Relaxed structures from a DFT study of Co on Zn's site at the intrinsic stacking fault on (111) in ZnS (F-43m)

They can include metastable forms and reference structures, such as a clean host or a free molecule. Learned potentials proposed many of the starting structures, and made any amorphous part.

A guest at one site (CoS96Zn95, net moment 3 μB), relaxed in r2SCAN:
192
Lattice="11.4345 -6.6017 0 0 13.2034 0 0 0 24.9151" pbc="T T T"
S 5.717 -3.301 2.322
S 9.529 -3.301 2.323
S 0.003 0.001 2.317
S 3.81 0.001 2.317
S 7.623 0.001 2.322
S 1.906 3.298 2.317
S 5.718 3.301 2.323
S 9.53 3.301 2.322
S 0 6.601 2.322
S 3.812 6.601 2.322
S 7.624 6.602 2.322
S 1.906 9.902 2.323
Zn 7.623 -4.401 3.101
Zn 1.906 -1.1 3.099
Zn 5.716 -1.099 3.098
Zn 9.529 -1.1 3.101
Zn 0.001 2.201 3.099
Zn 3.812 2.201 3.099
Zn 7.624 2.201 3.101
Zn 1.906 5.499 3.098
Zn 5.718 5.502 3.101
Zn 9.531 5.503 3.098
Zn 0.001 8.802 3.101
Zn 3.812 8.802 3.101
S 7.623 -4.401 5.435
S 1.906 -1.1 5.434
S 5.717 -1.1 5.433
S 9.529 -1.1 5.435
S 0.001 2.2 5.434
S 3.812 2.2 5.434
S 7.624 2.201 5.435
S 1.906 5.5 5.433
S 5.718 5.502 5.435
S 9.53 5.502 5.433
S 0.001 8.802 5.435
S 3.812 8.802 5.435
Zn 9.529 -5.501 6.212
Zn 3.812 -2.201 6.212
Zn 7.623 -2.2 6.212
Zn 1.906 1.1 6.212
Zn 5.718 1.1 6.212
Zn 9.529 1.1 6.213
Zn 0 4.401 6.212
Zn 3.812 4.401 6.212
Zn 7.624 4.402 6.212
Zn 1.906 7.701 6.212
Zn 5.718 7.702 6.213
Zn 0.001 11.003 6.212
S 9.529 -5.501 8.547
S 3.812 -2.2 8.547
S 7.623 -2.2 8.547
S 1.906 1.1 8.547
S 5.718 1.1 8.547
S 9.529 1.1 8.548
S 0 4.401 8.547
S 3.812 4.401 8.547
S 7.624 4.401 8.547
S 1.906 7.702 8.547
S 5.718 7.702 8.548
S 0 11.003 8.547
Zn 5.718 -3.301 9.33
Zn 9.529 -3.301 9.329
Zn 0.001 0 9.33
Zn 3.812 0 9.33
Zn 7.623 0 9.33
Zn 1.906 3.301 9.33
Zn 5.718 3.301 9.329
Zn 9.529 3.301 9.33
Zn 0.001 6.602 9.33
Zn 3.812 6.602 9.33
Zn 7.624 6.602 9.33
Zn 1.906 9.902 9.329
S 5.718 -3.301 11.669
S 9.529 -3.301 11.668
S 0 0 11.668
S 3.812 0 11.668
S 7.623 0 11.669
S 1.906 3.301 11.668
S 5.718 3.301 11.668
S 9.529 3.301 11.669
S 0.001 6.602 11.669
S 3.812 6.602 11.669
S 7.624 6.601 11.669
S 1.906 9.903 11.668
Zn 9.529 -5.501 12.453
Zn 3.812 -2.2 12.453
Zn 7.624 -2.201 12.453
Zn 1.906 1.1 12.453
Zn 5.718 1.1 12.453
Zn 9.529 1.1 12.452
Zn 0 4.401 12.453
Zn 3.812 4.401 12.453
Zn 7.623 4.401 12.453
Zn 1.906 7.703 12.453
Zn 5.718 7.702 12.452
Zn 0.001 11.003 12.453
S 9.529 -5.502 14.791
S 3.812 -2.2 14.791
S 7.625 -2.202 14.791
S 1.906 1.1 14.79
S 5.718 1.1 14.791
S 9.529 1.1 14.79
S 0.001 4.401 14.791
S 3.812 4.401 14.791
S 7.622 4.4 14.791
S 1.906 7.704 14.792
S 5.718 7.702 14.79
S 0 11.003 14.791
Zn 5.718 -3.301 15.569
Zn 9.531 -3.302 15.572
Zn 0.001 0 15.57
Zn 3.812 0 15.571
Zn 7.624 0 15.569
Zn 1.906 3.301 15.57
Zn 5.716 3.3 15.572
Zn 9.529 3.301 15.569
Zn 0.001 6.602 15.569
Zn 3.812 6.602 15.569
Zn 7.623 6.601 15.569
Zn 1.906 9.905 15.572
S 5.719 -3.301 17.903
S 9.533 -3.303 17.907
S 0.001 0 17.904
S 3.812 0 17.904
S 7.624 -0.001 17.903
S 1.906 3.301 17.904
S 5.714 3.299 17.907
S 9.528 3.301 17.903
S 0.001 6.603 17.903
S 3.812 6.603 17.903
S 7.623 6.601 17.903
S 1.906 9.907 17.907
Zn 7.624 -4.402 18.681
Zn 1.906 -1.096 18.689
Zn 5.718 -1.1 18.681
Zn 9.53 -1.101 18.681
Zn 0.004 2.199 18.689
Zn 3.809 2.199 18.689
Zn 7.623 2.2 18.681
Zn 1.906 5.502 18.681
Zn 5.717 5.501 18.681
Zn 9.529 5.501 18.681
Zn 0 8.803 18.681
Zn 3.812 8.804 18.681
S 7.628 -4.403 21.015
S 1.906 -1.069 21.026
S 5.718 -1.1 21.015
S 9.533 -1.103 21.015
S 0.028 2.185 21.026
S 3.785 2.185 21.026
S 7.619 2.199 21.015
S 1.906 5.502 21.015
S 5.714 5.499 21.015
S 9.529 5.501 21.015
S 0.001 8.807 21.015
S 3.811 8.807 21.015
Zn 9.538 -5.5 21.791
Zn 3.807 -2.194 21.791
Zn 7.624 -2.201 21.792
Co 1.906 1.1 21.792
Zn 5.709 1.102 21.791
Zn 9.529 1.1 21.792
Zn 0.004 4.393 21.791
Zn 3.809 4.393 21.791
Zn 7.623 4.401 21.792
Zn 1.906 7.702 21.792
Zn 5.718 7.702 21.792
Zn 0.006 11.009 21.791
S 9.53 -5.501 24.125
S 3.811 -2.2 24.126
S 7.623 -2.2 24.126
S 1.906 1.1 24.092
S 5.717 1.101 24.126
S 9.529 1.1 24.126
S 0.001 4.4 24.126
S 3.812 4.4 24.126
S 7.624 4.401 24.126
S 1.906 7.702 24.126
S 5.718 7.702 24.126
S 0.001 11.004 24.126
Zn 5.717 -3.3 24.903
Zn 9.529 -3.301 24.904
Zn 0.006 0.003 24.897
Zn 3.806 0.003 24.897
Zn 7.623 0.001 24.903
Zn 1.906 3.294 24.897
Zn 5.718 3.301 24.904
Zn 9.53 3.301 24.903
Zn 0.001 6.601 24.903
Zn 3.812 6.601 24.903
Zn 7.624 6.602 24.903
Zn 1.906 9.903 24.904

A guest at one site (CoS96Zn95, net moment 3 μB), relaxed in r2SCAN:
192
Lattice="11.4345 -6.6017 0 0 13.2034 0 0 0 24.9151" pbc="T T T"
S 5.717 -3.301 2.324
S 9.528 -3.301 2.324
S 0 0 2.324
S 3.812 0 2.324
S 7.623 0 2.324
S 1.906 3.301 2.324
S 5.718 3.301 2.324
S 9.529 3.301 2.324
S 0 6.602 2.324
S 3.811 6.602 2.324
S 7.623 6.601 2.324
S 1.906 9.902 2.324
Zn 7.623 -4.401 3.102
Zn 1.906 -1.101 3.101
Zn 5.717 -1.1 3.102
Zn 9.529 -1.1 3.102
Zn 0 2.201 3.101
Zn 3.812 2.201 3.101
Zn 7.623 2.2 3.102
Zn 1.906 5.501 3.102
Zn 5.717 5.501 3.102
Zn 9.529 5.501 3.102
Zn 0 8.802 3.102
Zn 3.812 8.802 3.102
S 7.624 -4.402 5.437
S 1.906 -1.101 5.436
S 5.717 -1.1 5.437
S 9.53 -1.101 5.437
S 0 2.201 5.436
S 3.812 2.201 5.436
S 7.623 2.2 5.437
S 1.906 5.501 5.437
S 5.717 5.501 5.437
S 9.529 5.501 5.437
S 0 8.803 5.437
S 3.812 8.803 5.437
Zn 9.53 -5.502 6.216
Zn 3.812 -2.2 6.216
Zn 7.623 -2.201 6.214
Zn 1.906 1.1 6.212
Zn 5.716 1.1 6.216
Zn 9.529 1.1 6.215
Zn 0.001 4.401 6.216
Zn 3.811 4.401 6.216
Zn 7.623 4.401 6.214
Zn 1.906 7.702 6.214
Zn 5.717 7.702 6.215
Zn 0 11.004 6.216
S 7.623 -2.201 8.548
S 1.906 1.1 8.545
S 9.529 1.1 8.549
S 7.623 4.401 8.548
S 1.906 7.702 8.548
S 5.717 7.702 8.549
S 9.531 -5.502 8.55
S 3.811 -2.198 8.55
S 5.716 1.1 8.551
S 0.002 4.4 8.55
S 3.81 4.4 8.55
S 0 11.005 8.55
Zn 5.717 -3.3 9.331
Zn 9.529 -3.301 9.331
Zn 0.003 0.002 9.337
Zn 3.809 0.002 9.337
Zn 7.622 0 9.331
Zn 1.906 3.298 9.337
Zn 5.718 3.301 9.331
Zn 9.529 3.301 9.331
Zn 0.001 6.601 9.331
Zn 3.811 6.601 9.331
Zn 7.624 6.602 9.331
Zn 1.906 9.903 9.331
S 5.714 -3.298 11.669
S 9.529 -3.301 11.668
S 0.025 0.014 11.677
S 3.788 0.014 11.678
S 7.619 0.001 11.669
S 1.906 3.273 11.678
S 5.718 3.301 11.669
S 9.533 3.304 11.669
S 0.001 6.597 11.669
S 3.811 6.597 11.669
S 7.628 6.603 11.669
S 1.906 9.902 11.668
Co 1.906 1.1 12.44
Zn 9.537 -5.502 12.452
Zn 3.808 -2.194 12.452
Zn 7.623 -2.2 12.453
Zn 5.71 1.1 12.452
Zn 9.529 1.1 12.452
Zn 0.004 4.395 12.452
Zn 3.808 4.395 12.452
Zn 7.624 4.402 12.453
Zn 1.906 7.701 12.453
Zn 5.718 7.702 12.452
Zn 0.004 11.01 12.452
S 9.53 -5.502 14.789
S 3.811 -2.2 14.789
S 7.623 -2.201 14.79
S 1.906 1.1 14.754
S 5.716 1.1 14.789
S 9.529 1.1 14.789
S 0.001 4.4 14.789
S 3.811 4.4 14.789
S 7.623 4.401 14.79
S 1.906 7.702 14.79
S 5.717 7.702 14.789
S 0 11.004 14.789
Zn 5.717 -3.301 15.568
Zn 9.529 -3.301 15.568
Zn 0.008 0.004 15.562
Zn 3.804 0.004 15.562
Zn 7.622 0 15.568
Zn 1.906 3.293 15.562
Zn 5.717 3.301 15.568
Zn 9.53 3.301 15.568
Zn 0 6.601 15.568
Zn 3.812 6.601 15.568
Zn 7.624 6.602 15.568
Zn 1.906 9.903 15.568
S 5.717 -3.301 17.901
S 9.529 -3.301 17.902
S 0.002 0.001 17.897
S 3.809 0.001 17.897
S 7.623 0 17.901
S 1.906 3.298 17.897
S 5.717 3.301 17.902
S 9.529 3.301 17.902
S 0 6.601 17.902
S 3.812 6.601 17.901
S 7.623 6.602 17.901
S 1.906 9.902 17.902
Zn 7.623 -4.401 18.679
Zn 1.906 -1.1 18.678
Zn 5.715 -1.099 18.677
Zn 9.528 -1.1 18.679
Zn 0 2.2 18.678
Zn 3.811 2.2 18.678
Zn 7.623 2.201 18.679
Zn 1.906 5.499 18.677
Zn 5.718 5.501 18.679
Zn 9.531 5.502 18.677
Zn 0 8.802 18.679
Zn 3.811 8.802 18.679
S 7.623 -4.401 21.014
S 1.906 -1.1 21.013
S 5.716 -1.1 21.012
S 9.528 -1.1 21.014
S 0 2.2 21.013
S 3.811 2.2 21.013
S 7.623 2.201 21.014
S 1.906 5.5 21.012
S 5.718 5.501 21.014
S 9.53 5.502 21.012
S 0 8.802 21.014
S 3.811 8.802 21.014
Zn 9.529 -5.501 21.791
Zn 3.811 -2.201 21.791
Zn 7.622 -2.2 21.791
Zn 1.906 1.1 21.791
Zn 5.717 1.1 21.791
Zn 9.529 1.1 21.792
Zn 0 4.401 21.791
Zn 3.812 4.401 21.791
Zn 7.624 4.402 21.791
Zn 1.906 7.701 21.791
Zn 5.717 7.702 21.792
Zn 0 11.003 21.791
S 9.529 -5.502 24.126
S 3.811 -2.201 24.126
S 7.622 -2.2 24.126
S 1.906 1.1 24.126
S 5.717 1.1 24.126
S 9.529 1.1 24.127
S 0 4.401 24.126
S 3.812 4.401 24.126
S 7.623 4.401 24.126
S 1.906 7.701 24.126
S 5.717 7.702 24.127
S 0 11.003 24.126
Zn 5.717 -3.301 24.905
Zn 9.528 -3.301 24.904
Zn 0 0 24.904
Zn 3.811 0 24.904
Zn 7.623 0 24.905
Zn 1.906 3.301 24.904
Zn 5.718 3.301 24.904
Zn 9.529 3.301 24.905
Zn 0 6.601 24.905
Zn 3.811 6.601 24.905
Zn 7.623 6.602 24.905
Zn 1.906 9.902 24.904

A guest at one site (CoS96Zn95, net moment 3 μB), relaxed in r2SCAN:
192
Lattice="11.4345 -6.6017 0 0 13.2034 0 0 0 24.9151" pbc="T T T"
S 5.719 -3.302 2.326
S 9.529 -3.301 2.325
S 0 0 2.325
S 3.812 0 2.325
S 7.623 0 2.324
S 1.906 3.301 2.325
S 5.716 3.3 2.326
S 9.529 3.301 2.325
S 0 6.603 2.326
S 3.812 6.602 2.324
S 7.623 6.601 2.325
S 1.906 9.903 2.325
Zn 7.625 -4.402 3.105
Zn 1.906 -1.1 3.103
Zn 5.718 -1.101 3.102
Zn 9.529 -1.1 3.102
Zn 0 2.2 3.103
Zn 3.81 2.199 3.105
Zn 7.623 2.2 3.102
Zn 1.906 5.502 3.102
Zn 5.717 5.501 3.102
Zn 9.529 5.501 3.103
Zn 0 8.804 3.105
Zn 3.812 8.802 3.102
S 7.627 -4.403 5.441
S 1.906 -1.1 5.438
S 5.719 -1.101 5.437
S 9.529 -1.099 5.437
S 0 2.2 5.438
S 3.809 2.199 5.441
S 7.622 2.2 5.437
S 1.906 5.503 5.437
S 5.717 5.5 5.437
S 9.529 5.501 5.438
S 0 8.806 5.441
S 3.813 8.802 5.437
Zn 9.532 -5.503 6.221
Zn 3.812 -2.201 6.214
Zn 7.625 -2.201 6.215
Zn 1.903 1.099 6.221
Zn 5.717 1.099 6.215
Zn 9.529 1.101 6.215
Zn 0 4.401 6.214
Zn 3.811 4.401 6.215
Zn 7.623 4.401 6.214
Zn 1.906 7.703 6.215
Zn 5.719 7.701 6.215
Zn 0 11.006 6.221
S 3.812 -2.201 8.547
S 7.627 -2.204 8.549
S 5.713 1.098 8.549
S 9.53 1.105 8.549
S 0 4.401 8.548
S 3.808 4.398 8.549
S 7.623 4.401 8.548
S 1.906 7.707 8.549
S 5.722 7.7 8.549
S 9.555 -5.517 8.558
S 1.88 1.085 8.558
S 0 11.033 8.558
Zn 5.718 -3.301 9.33
Zn 9.533 -3.308 9.33
Co 0.001 0 9.321
Zn 3.804 0 9.33
Zn 7.623 0 9.33
Zn 1.902 3.294 9.33
Zn 5.717 3.3 9.33
Zn 9.534 3.307 9.33
Zn 0 6.602 9.33
Zn 3.812 6.602 9.33
Zn 7.632 6.602 9.33
Zn 1.902 9.909 9.33
S 0 0 11.634
S 5.718 -3.301 11.668
S 9.529 -3.302 11.668
S 3.811 0 11.668
S 7.623 0 11.668
S 1.906 3.3 11.668
S 5.718 3.301 11.668
S 9.53 3.301 11.668
S 0 6.601 11.668
S 3.812 6.602 11.668
S 7.624 6.602 11.668
S 1.905 9.903 11.667
Zn 9.536 -5.505 12.446
Zn 1.9 1.096 12.446
Zn 0 11.01 12.446
Zn 3.811 -2.2 12.451
Zn 7.624 -2.201 12.451
Zn 5.717 1.1 12.451
Zn 9.529 1.101 12.451
Zn 0 4.4 12.451
Zn 3.811 4.4 12.451
Zn 7.624 4.401 12.451
Zn 1.906 7.703 12.451
Zn 5.718 7.702 12.451
S 9.531 -5.503 14.785
S 3.812 -2.201 14.788
S 7.624 -2.201 14.789
S 1.904 1.099 14.785
S 5.717 1.1 14.789
S 9.529 1.1 14.789
S 0 4.401 14.788
S 3.812 4.401 14.789
S 7.623 4.401 14.788
S 1.906 7.702 14.789
S 5.718 7.702 14.789
S 0 11.005 14.785
Zn 5.718 -3.301 15.568
Zn 9.53 -3.302 15.566
Zn 0 0 15.569
Zn 3.811 0 15.566
Zn 7.623 0 15.568
Zn 1.906 3.299 15.566
Zn 5.718 3.301 15.568
Zn 9.53 3.302 15.566
Zn 0 6.602 15.568
Zn 3.812 6.602 15.568
Zn 7.625 6.602 15.566
Zn 1.905 9.903 15.566
S 5.717 -3.301 17.902
S 9.529 -3.302 17.901
S 0 0 17.902
S 3.811 0 17.901
S 7.623 0 17.902
S 1.906 3.3 17.901
S 5.718 3.301 17.902
S 9.53 3.301 17.901
S 0 6.601 17.902
S 3.812 6.602 17.902
S 7.624 6.602 17.901
S 1.906 9.903 17.901
Zn 7.623 -4.401 18.679
Zn 1.906 -1.101 18.68
Zn 5.717 -1.1 18.679
Zn 9.529 -1.101 18.679
Zn 0 2.201 18.68
Zn 3.812 2.2 18.679
Zn 7.624 2.201 18.679
Zn 1.906 5.501 18.679
Zn 5.718 5.502 18.679
Zn 9.529 5.501 18.68
Zn 0 8.802 18.679
Zn 3.811 8.802 18.679
S 7.623 -4.401 21.014
S 1.906 -1.1 21.015
S 5.717 -1.1 21.014
S 9.529 -1.101 21.014
S 0 2.201 21.015
S 3.812 2.2 21.014
S 7.623 2.201 21.014
S 1.906 5.501 21.014
S 5.718 5.501 21.014
S 9.529 5.501 21.015
S 0 8.802 21.014
S 3.812 8.802 21.014
Zn 9.529 -5.502 21.792
Zn 3.812 -2.201 21.793
Zn 7.623 -2.201 21.792
Zn 1.906 1.1 21.792
Zn 5.718 1.1 21.792
Zn 9.529 1.1 21.792
Zn 0 4.401 21.793
Zn 3.812 4.401 21.792
Zn 7.623 4.401 21.793
Zn 1.906 7.702 21.792
Zn 5.718 7.702 21.792
Zn 0 11.003 21.792
S 9.529 -5.502 24.127
S 3.812 -2.201 24.128
S 7.623 -2.201 24.127
S 1.906 1.1 24.127
S 5.717 1.1 24.127
S 9.529 1.1 24.127
S 0 4.401 24.128
S 3.812 4.401 24.127
S 7.623 4.401 24.128
S 1.906 7.702 24.127
S 5.718 7.702 24.127
S 0 11.003 24.127
Zn 5.718 -3.301 24.906
Zn 9.529 -3.301 24.905
Zn 0 0 24.905
Zn 3.812 0 24.905
Zn 7.623 0 24.905
Zn 1.906 3.301 24.905
Zn 5.717 3.3 24.906
Zn 9.529 3.301 24.905
Zn 0 6.602 24.906
Zn 3.812 6.602 24.905
Zn 7.623 6.602 24.905
Zn 1.906 9.902 24.905

A guest at one site (CoS96Zn95, net moment 3 μB), relaxed in r2SCAN:
192
Lattice="11.4345 -6.6017 0 0 13.2034 0 0 0 24.9151" pbc="T T T"
S 5.717 -3.301 2.323
S 9.529 -3.301 2.323
S 0 0 2.323
S 3.812 0 2.323
S 7.623 0 2.324
S 1.906 3.301 2.323
S 5.718 3.301 2.323
S 9.529 3.301 2.323
S 0 6.601 2.323
S 3.812 6.601 2.324
S 7.623 6.602 2.323
S 1.906 9.902 2.323
Zn 7.623 -4.401 3.101
Zn 1.906 -1.101 3.101
Zn 5.717 -1.1 3.102
Zn 9.529 -1.101 3.102
Zn 0 2.2 3.101
Zn 3.812 2.201 3.101
Zn 7.624 2.2 3.102
Zn 1.906 5.501 3.102
Zn 5.718 5.501 3.102
Zn 9.529 5.501 3.101
Zn 0 8.802 3.101
Zn 3.812 8.802 3.102
S 7.623 -4.401 5.436
S 1.906 -1.101 5.436
S 5.718 -1.101 5.437
S 9.529 -1.101 5.437
S 0 2.2 5.436
S 3.812 2.201 5.436
S 7.623 2.2 5.437
S 1.906 5.501 5.437
S 5.718 5.501 5.437
S 9.529 5.501 5.436
S 0 8.802 5.436
S 3.812 8.802 5.437
Zn 9.529 -5.502 6.213
Zn 3.812 -2.201 6.215
Zn 7.624 -2.201 6.214
Zn 1.907 1.1 6.213
Zn 5.718 1.1 6.215
Zn 9.529 1.1 6.214
Zn 0 4.401 6.215
Zn 3.812 4.401 6.214
Zn 7.624 4.401 6.215
Zn 1.906 7.702 6.214
Zn 5.718 7.702 6.214
Zn 0 11.002 6.213
S 9.529 -5.502 8.547
S 3.811 -2.201 8.55
S 7.624 -2.201 8.549
S 1.906 1.1 8.547
S 5.717 1.1 8.549
S 9.529 1.101 8.549
S 0 4.4 8.55
S 3.811 4.401 8.549
S 7.624 4.401 8.55
S 1.906 7.702 8.549
S 5.718 7.701 8.549
S 0 11.002 8.547
Zn 5.718 -3.301 9.331
Zn 9.529 -3.302 9.333
Zn 0.001 0 9.329
Zn 3.811 0 9.333
Zn 7.624 0 9.331
Zn 1.906 3.299 9.333
Zn 5.718 3.301 9.331
Zn 9.53 3.301 9.333
Zn 0 6.601 9.331
Zn 3.812 6.601 9.331
Zn 7.625 6.602 9.333
Zn 1.905 9.903 9.333
S 5.717 -3.301 11.669
S 9.53 -3.304 11.672
S 0.001 0 11.665
S 3.81 0.001 11.672
S 7.624 0 11.67
S 1.906 3.298 11.672
S 5.718 3.301 11.669
S 9.531 3.302 11.672
S 0 6.601 11.669
S 3.812 6.602 11.67
S 7.626 6.603 11.672
S 1.904 9.904 11.672
Zn 9.533 -5.504 12.46
Zn 3.812 -2.201 12.454
Zn 7.624 -2.201 12.453
Zn 1.903 1.098 12.46
Zn 5.717 1.1 12.453
Zn 9.53 1.101 12.453
Zn 0.001 4.401 12.454
Zn 3.812 4.4 12.453
Zn 7.624 4.401 12.454
Zn 1.906 7.702 12.453
Zn 5.719 7.702 12.453
Zn 0.001 11.007 12.46
S 9.555 -5.516 14.801
S 3.812 -2.201 14.791
S 7.627 -2.204 14.791
S 1.881 1.085 14.8
S 5.714 1.099 14.791
S 9.53 1.104 14.791
S 0.001 4.401 14.791
S 3.809 4.398 14.791
S 7.623 4.401 14.791
S 1.905 7.706 14.791
S 5.722 7.701 14.791
S 0.001 11.032 14.8
Zn 5.718 -3.301 15.569
Zn 9.532 -3.308 15.568
Co 0.001 0 15.566
Zn 3.804 0.001 15.568
Zn 7.623 0 15.568
Zn 1.903 3.293 15.568
Zn 5.718 3.301 15.569
Zn 9.534 3.307 15.568
Zn 0 6.602 15.569
Zn 3.812 6.602 15.568
Zn 7.631 6.603 15.568
Zn 1.901 9.909 15.568
S 5.717 -3.301 17.902
S 9.529 -3.302 17.902
S 0.001 0 17.867
S 3.811 0 17.902
S 7.623 0 17.902
S 1.906 3.3 17.902
S 5.718 3.301 17.902
S 9.53 3.301 17.902
S 0 6.601 17.902
S 3.812 6.602 17.902
S 7.625 6.602 17.902
S 1.905 9.903 17.902
Zn 7.623 -4.401 18.68
Zn 1.9 -1.097 18.673
Zn 5.717 -1.1 18.679
Zn 9.529 -1.102 18.679
Zn 0 2.193 18.673
Zn 3.812 2.2 18.68
Zn 7.624 2.201 18.679
Zn 1.906 5.5 18.679
Zn 5.719 5.502 18.679
Zn 9.535 5.505 18.673
Zn 0 8.802 18.68
Zn 3.811 8.803 18.679
S 7.623 -4.401 21.014
S 1.904 -1.099 21.008
S 5.717 -1.1 21.013
S 9.529 -1.101 21.013
S 0 2.198 21.008
S 3.812 2.201 21.014
S 7.624 2.2 21.013
S 1.906 5.501 21.013
S 5.718 5.502 21.013
S 9.531 5.503 21.008
S 0 8.802 21.014
S 3.811 8.802 21.013
Zn 9.529 -5.502 21.79
Zn 3.81 -2.2 21.788
Zn 7.623 -2.201 21.792
Zn 1.906 1.1 21.79
Zn 5.718 1.101 21.792
Zn 9.529 1.099 21.792
Zn 0 4.399 21.788
Zn 3.813 4.401 21.792
Zn 7.625 4.402 21.788
Zn 1.906 7.701 21.792
Zn 5.717 7.702 21.792
Zn 0 11.003 21.79
S 9.529 -5.502 24.125
S 3.811 -2.2 24.124
S 7.623 -2.201 24.126
S 1.906 1.1 24.125
S 5.718 1.1 24.126
S 9.529 1.1 24.126
S 0 4.4 24.124
S 3.812 4.401 24.126
S 7.624 4.402 24.124
S 1.906 7.701 24.126
S 5.717 7.702 24.126
S 0 11.003 24.125
Zn 5.717 -3.3 24.903
Zn 9.529 -3.301 24.903
Zn 0 0 24.903
Zn 3.812 0 24.903
Zn 7.623 0 24.905
Zn 1.906 3.301 24.903
Zn 5.719 3.301 24.903
Zn 9.529 3.301 24.903
Zn 0 6.6 24.903
Zn 3.812 6.602 24.905
Zn 7.623 6.602 24.903
Zn 1.906 9.902 24.903

A guest at one site (CoS96Zn95, net moment 3 μB), relaxed in r2SCAN:
192
Lattice="11.4345 -6.6017 0 0 13.2034 0 0 0 24.9151" pbc="T T T"
S 5.719 -3.301 2.325
S 9.533 -3.303 2.329
S 0 0 2.326
S 3.812 0 2.326
S 7.624 0 2.325
S 1.906 3.301 2.326
S 5.714 3.299 2.329
S 9.528 3.301 2.325
S 0 6.603 2.325
S 3.811 6.603 2.325
S 7.622 6.601 2.325
S 1.906 9.907 2.329
Zn 7.624 -4.402 3.103
Zn 1.906 -1.096 3.111
Zn 5.718 -1.1 3.102
Zn 9.53 -1.1 3.103
Zn 0.004 2.199 3.111
Zn 3.808 2.199 3.111
Zn 7.622 2.2 3.103
Zn 1.906 5.502 3.102
Zn 5.716 5.501 3.103
Zn 9.529 5.502 3.102
Zn 0 8.804 3.103
Zn 3.812 8.804 3.103
S 7.627 -4.402 5.437
S 1.906 -1.069 5.448
S 5.718 -1.1 5.436
S 9.533 -1.103 5.437
S 0.027 2.185 5.448
S 3.785 2.185 5.448
S 7.619 2.199 5.437
S 1.906 5.502 5.436
S 5.714 5.499 5.437
S 9.529 5.502 5.436
S 0.001 8.807 5.437
S 3.811 8.807 5.437
Zn 9.537 -5.5 6.212
Zn 3.807 -2.193 6.212
Zn 7.623 -2.2 6.213
Co 1.906 1.101 6.214
Zn 5.709 1.102 6.212
Zn 9.529 1.101 6.213
Zn 0.003 4.394 6.212
Zn 3.808 4.394 6.212
Zn 7.623 4.401 6.213
Zn 1.906 7.703 6.213
Zn 5.717 7.702 6.213
Zn 0.005 11.01 6.212
S 9.53 -5.501 8.547
S 3.811 -2.199 8.547
S 7.623 -2.2 8.547
S 1.906 1.101 8.515
S 5.717 1.101 8.547
S 9.529 1.101 8.547
S 0 4.401 8.547
S 3.811 4.401 8.547
S 7.623 4.402 8.547
S 1.906 7.702 8.547
S 5.717 7.702 8.547
S 0.001 11.004 8.547
Zn 5.717 -3.3 9.329
Zn 9.529 -3.301 9.329
Zn 0.006 0.004 9.323
Zn 3.806 0.003 9.323
Zn 7.622 0.001 9.329
Zn 1.906 3.295 9.323
Zn 5.717 3.301 9.329
Zn 9.53 3.302 9.329
Zn 0 6.601 9.329
Zn 3.812 6.601 9.329
Zn 7.624 6.602 9.329
Zn 1.906 9.903 9.329
S 5.717 -3.3 11.667
S 9.529 -3.3 11.667
S 0.002 0.002 11.662
S 3.81 0.002 11.662
S 7.623 0.001 11.667
S 1.906 3.299 11.662
S 5.718 3.301 11.667
S 9.529 3.301 11.667
S 0 6.602 11.667
S 3.812 6.602 11.667
S 7.623 6.602 11.667
S 1.906 9.903 11.667
Zn 9.53 -5.501 12.449
Zn 3.811 -2.199 12.449
Zn 5.716 1.1 12.449
Zn 0.001 4.401 12.449
Zn 3.811 4.401 12.449
Zn 0.001 11.004 12.449
Zn 7.623 -2.2 12.451
Zn 1.906 1.101 12.452
Zn 9.529 1.101 12.451
Zn 7.623 4.402 12.451
Zn 1.906 7.702 12.451
Zn 5.717 7.702 12.451
S 9.529 -5.501 14.788
S 3.812 -2.2 14.788
S 7.623 -2.2 14.789
S 1.906 1.101 14.789
S 5.717 1.1 14.788
S 9.529 1.101 14.789
S 0.001 4.401 14.788
S 3.811 4.401 14.788
S 7.623 4.401 14.789
S 1.906 7.703 14.789
S 5.717 7.702 14.789
S 0 11.004 14.788
Zn 5.717 -3.3 15.568
Zn 9.529 -3.301 15.567
Zn 0 0 15.568
Zn 3.812 0 15.568
Zn 7.623 0.001 15.568
Zn 1.906 3.301 15.568
Zn 5.717 3.301 15.567
Zn 9.529 3.302 15.568
Zn 0 6.602 15.568
Zn 3.811 6.602 15.568
Zn 7.623 6.602 15.568
Zn 1.906 9.904 15.567
S 5.717 -3.3 17.902
S 9.529 -3.301 17.901
S 0 0 17.902
S 3.812 0 17.902
S 7.623 0 17.902
S 1.906 3.301 17.902
S 5.717 3.301 17.901
S 9.529 3.301 17.902
S 0 6.602 17.902
S 3.812 6.602 17.902
S 7.623 6.602 17.902
S 1.906 9.903 17.901
Zn 7.623 -4.401 18.68
Zn 1.906 -1.1 18.68
Zn 5.717 -1.1 18.681
Zn 9.529 -1.1 18.68
Zn 0 2.201 18.68
Zn 3.812 2.201 18.68
Zn 7.623 2.201 18.68
Zn 1.906 5.502 18.681
Zn 5.717 5.502 18.68
Zn 9.529 5.502 18.681
Zn 0 8.803 18.68
Zn 3.811 8.803 18.68
S 7.623 -4.401 21.015
S 1.906 -1.1 21.015
S 5.718 -1.1 21.016
S 9.529 -1.1 21.015
S 0 2.201 21.015
S 3.812 2.201 21.015
S 7.623 2.201 21.015
S 1.906 5.502 21.016
S 5.717 5.502 21.015
S 9.528 5.502 21.016
S 0 8.803 21.015
S 3.812 8.803 21.015
Zn 9.529 -5.501 21.793
Zn 3.812 -2.2 21.793
Zn 7.624 -2.2 21.794
Zn 1.906 1.101 21.793
Zn 5.717 1.101 21.793
Zn 9.529 1.101 21.792
Zn 0 4.402 21.793
Zn 3.812 4.402 21.793
Zn 7.622 4.401 21.794
Zn 1.906 7.703 21.794
Zn 5.717 7.702 21.792
Zn 0 11.003 21.793
S 9.529 -5.501 24.128
S 3.812 -2.2 24.128
S 7.625 -2.201 24.129
S 1.906 1.101 24.128
S 5.717 1.1 24.128
S 9.529 1.101 24.127
S 0 4.402 24.128
S 3.811 4.402 24.128
S 7.621 4.401 24.129
S 1.906 7.704 24.129
S 5.717 7.702 24.127
S 0 11.003 24.128
Zn 5.718 -3.301 24.905
Zn 9.531 -3.301 24.908
Zn 0 0.001 24.907
Zn 3.811 0.001 24.907
Zn 7.624 0 24.905
Zn 1.906 3.301 24.907
Zn 5.716 3.3 24.908
Zn 9.528 3.301 24.905
Zn 0 6.603 24.905
Zn 3.812 6.603 24.905
Zn 7.623 6.602 24.905
Zn 1.906 9.905 24.908
